Relaxed structures: Pm-3m RuAl(110) on Pnma SnSe(100)

3 cells of RuAl(110) on 2 of SnSe(100), with [1-10] along [010]; the film is strained by +3.1% and −2.4% in the plane and −0.3% along its normal. The learned potential PET-MAD placed the film on the substrate, for up to three pairs of terminations. DFT then relaxed up to 6 Å on each side of the interface, with the rest of the substrate held and the rest of the film rigid, and the same atoms of each slab alone.

The interface (18 Al, 18 Ru, 16 Se and 16 Sn atoms), relaxed in r2SCAN+rVV10:
68
Lattice="4.1122 0 0 0 9.2161 0 0 0 46.08" pbc="T T F"
Sn 3.068 4.126 6.53
Sn 3.068 8.734 6.53
Se 1.012 2.27 6.835
Se 1.012 6.878 6.835
Se 3.067 4.575 9.232
Se 3.067 9.184 9.232
Sn 1.01 1.81 9.534
Sn 1.01 6.418 9.534
Sn 3.084 2.869 12.294
Sn 3.084 7.477 12.294
Se 1.028 0.089 12.629
Se 1.028 4.697 12.629
Se 3.084 2.393 15.019
Se 3.084 7.001 15.019
Sn 1.028 0.565 15.354
Sn 1.028 5.173 15.354
Sn 3.084 4.043 18.037
Sn 3.084 8.651 18.037
Se 1.028 2.216 18.372
Se 1.028 6.824 18.372
Se 3.084 4.519 20.762
Se 3.084 9.128 20.762
Sn 1.028 1.739 21.097
Sn 1.028 6.347 21.097
Sn 3.036 3.075 23.457
Se 0.964 4.838 23.84
Sn 2.929 7.365 24.15
Se 0.938 9.207 24.291
Se 3.232 2.532 26.391
Sn 1.383 0.699 26.874
Sn 1.341 4.498 26.869
Se 3.077 7.079 27.097
Ru 2.22 8.613 28.938
Ru 2.201 2.531 28.963
Ru 2.224 5.624 29.055
Al 0.109 0.991 29.336
Al 0.214 7.127 29.312
Al 0.129 4.036 29.361
Al 2.213 0.98 31.199
Al 2.218 4.036 31.216
Al 2.228 7.132 31.246
Ru 0.17 2.506 31.289
Ru 0.173 5.589 31.293
Ru 0.165 8.66 31.262
Ru 2.229 2.511 33.339
Ru 2.23 5.582 33.343
Ru 2.229 8.664 33.341
Al 0.17 0.971 33.361
Al 0.171 4.046 33.366
Al 0.172 7.131 33.364
Al 2.223 0.978 35.432
Ru 0.169 2.514 35.443
Al 2.223 4.05 35.432
Ru 0.169 5.586 35.443
Al 2.223 7.122 35.432
Ru 0.169 8.658 35.443
Al 0.169 0.977 37.546
Ru 2.224 2.514 37.504
Al 0.169 4.049 37.546
Ru 2.224 5.585 37.504
Al 0.169 7.121 37.546
Ru 2.224 8.658 37.504
Al 2.225 0.979 39.56
Ru 0.168 2.515 39.608
Al 2.225 4.051 39.56
Ru 0.168 5.587 39.608
Al 2.225 7.123 39.56
Ru 0.168 8.659 39.608

The strained slab of Pm-3m RuAl(110) alone (18 Al and 18 Ru atoms), relaxed in r2SCAN+rVV10:
36
Lattice="4.1122 0 0 0 9.2161 0 0 0 24" pbc="T T F"
Al 0.135 0.965 6.824
Ru 2.191 2.501 6.791
Al 0.135 4.037 6.824
Ru 2.191 5.573 6.791
Al 0.135 7.109 6.824
Ru 2.191 8.645 6.791
Al 2.19 0.965 8.843
Al 2.19 4.036 8.843
Al 2.19 7.109 8.843
Ru 0.134 2.501 8.909
Ru 0.134 5.573 8.909
Ru 0.134 8.645 8.909
Al 0.134 0.965 10.972
Ru 2.19 2.5 10.953
Al 0.134 4.036 10.972
Ru 2.19 5.572 10.953
Al 0.134 7.108 10.972
Ru 2.19 8.645 10.953
Al 2.188 0.964 13.039
Al 2.188 4.036 13.039
Al 2.188 7.108 13.039
Ru 0.133 2.5 13.05
Ru 0.133 5.572 13.05
Ru 0.133 8.644 13.05
Ru 2.189 2.5 15.112
Ru 2.189 5.572 15.112
Ru 2.189 8.644 15.112
Al 0.133 0.964 15.153
Al 0.133 4.036 15.153
Al 0.133 7.108 15.153
Al 2.19 0.966 17.167
Ru 0.133 2.502 17.215
Al 2.19 4.038 17.167
Ru 0.133 5.574 17.215
Al 2.19 7.11 17.167
Ru 0.133 8.646 17.215
